Relaxed crystal structures

Cs2BiCuBr6 (Fm-3m), relaxed in r2SCAN+rVV10:
{"group": "Fm-3m", "cell": {"a": 10.953}, "sites": [["Cs", "8c", 0.25, 0.25, 0.25], ["Bi", "4a", 0, 0, 0], ["Cu", "4b", 0.5, 0.5, 0.5], ["Br", "24e", 0.2609, 0, 0]]}

Cs3Y2Cu3Br12 (P1), relaxed in r2SCAN+rVV10:
{"group": "P1", "cell": {"a": 7.66, "b": 7.719, "c": 11.433, "alpha": 90.18, "beta": 89.07, "gamma": 91.58}, "sites": [["Y", "1a", 0, 0, 0], ["Y", "1a", 0.4867, 0.499, 0.5039], ["Cs", "1a", -0.0074, 0.5193, 0.2328], ["Cs", "1a", 0.5107, 0.0039, 0.7826], ["Cs", "1a", -0.0003, 0.5218, 0.7801], ["Cu", "1a", 0.1779, 0.0333, 0.4465], ["Cu", "1a", 0.8392, 0.9632, 0.4134], ["Cu", "1a", 0.4941, 0.3669, 0.1139], ["Br", "1a", 0.0387, 0.0059, 0.2561], ["Br", "1a", 0.9929, 0.033, 0.7623], ["Br", "1a", 0.2468, 0.2782, 1.0049], ["Br", "1a", 0.7438, 0.7538, 0.0088], ["Br", "1a", 0.2522, 0.7629, 0.9973], ["Br", "1a", 0.7496, 0.2625, 0.022], ["Br", "1a", 0.48, 0.5706, 0.2643], ["Br", "1a", 0.5072, 0.4788, 0.7412], ["Br", "1a", 0.2858, 0.7944, 0.5417], ["Br", "1a", 0.6422, 0.1825, 0.4677], ["Br", "1a", 0.1578, 0.3246, 0.5027], ["Br", "1a", 0.8018, 0.6968, 0.5112]]}

CsCuZrBr6 (P1), relaxed in r2SCAN+rVV10:
{"group": "P1", "cell": {"a": 6.744, "b": 6.663, "c": 6.653, "alpha": 99.84, "beta": 99.56, "gamma": 100.34}, "sites": [["Zr", "1a", 0, 0, 0], ["Cs", "1a", 0.5061, 0.5051, 0.4798], ["Cu", "1a", 0.3804, 0.0364, 0.8803], ["Br", "1a", 0.9357, 0.2313, 0.3204], ["Br", "1a", 0.0821, 0.7872, 0.6481], ["Br", "1a", 0.3471, 0.9369, 0.2115], ["Br", "1a", 0.68, 0.0756, 0.7427], ["Br", "1a", 0.2273, 0.3439, 0.9145], ["Br", "1a", 0.7782, 0.6629, 0.0462]]}

CsCuHfBr6 (P1), relaxed in r2SCAN+rVV10:
{"group": "P1", "cell": {"a": 6.723, "b": 6.653, "c": 6.643, "alpha": 99.86, "beta": 99.61, "gamma": 100.41}, "sites": [["Hf", "1a", 0, 0, 0], ["Cs", "1a", 0.5059, 0.5043, 0.4815], ["Cu", "1a", 0.3831, 0.0356, 0.8834], ["Br", "1a", 0.935, 0.2297, 0.3183], ["Br", "1a", 0.0807, 0.7865, 0.6518], ["Br", "1a", 0.3428, 0.936, 0.2137], ["Br", "1a", 0.6828, 0.0751, 0.7443], ["Br", "1a", 0.2265, 0.342, 0.9167], ["Br", "1a", 0.7779, 0.6661, 0.0474]]}

CsCu2ScBr6 (P-1), relaxed in r2SCAN+rVV10:
{"group": "P-1", "cell": {"a": 6.431, "b": 7.428, "c": 6.692, "alpha": 100.72, "beta": 96.11, "gamma": 103.73}, "sites": [["Sc", "1a", 0, 0, 0], ["Cs", "1h", 0.5, 0.5, 0.5], ["Cu", "2i", 0.4111, -0.0101, 0.8012], ["Br", "2i", 0.8757, 0.2834, 0.2254], ["Br", "2i", 0.2573, 0.9827, 0.331], ["Br", "2i", 0.3098, 0.2714, 0.9217]]}

CsCu2ScBr6 (P1), relaxed in r2SCAN+rVV10:
{"group": "P1", "cell": {"a": 6.785, "b": 6.775, "c": 6.653, "alpha": 100.74, "beta": 99.59, "gamma": 99.81}, "sites": [["Sc", "1a", 0, 0, 0], ["Cs", "1a", 0.4925, 0.5136, 0.4804], ["Cu", "1a", 0.3767, 0.0211, 0.8844], ["Cu", "1a", 0.9065, 0.3955, 0.0292], ["Br", "1a", 0.9246, 0.2391, 0.3276], ["Br", "1a", 0.0749, 0.7912, 0.6524], ["Br", "1a", 0.3387, 0.9497, 0.2195], ["Br", "1a", 0.6739, 0.0913, 0.7516], ["Br", "1a", 0.2234, 0.3499, 0.917], ["Br", "1a", 0.7501, 0.6798, 0.0516]]}

CsCuSnBr6 (P1), relaxed in r2SCAN+rVV10:
{"group": "P1", "cell": {"a": 6.87, "b": 6.639, "c": 6.634, "alpha": 99.7, "beta": 100.2, "gamma": 101.54}, "sites": [["Sn", "1a", 0, 0, 0], ["Cs", "1a", 0.5116, 0.5045, 0.482], ["Cu", "1a", 0.417, 0.0373, 0.89], ["Br", "1a", 0.9484, 0.2357, 0.3236], ["Br", "1a", 0.0874, 0.7857, 0.6608], ["Br", "1a", 0.3454, 0.9375, 0.2135], ["Br", "1a", 0.6921, 0.0746, 0.7359], ["Br", "1a", 0.244, 0.3372, 0.9216], ["Br", "1a", 0.7741, 0.6617, 0.048]]}
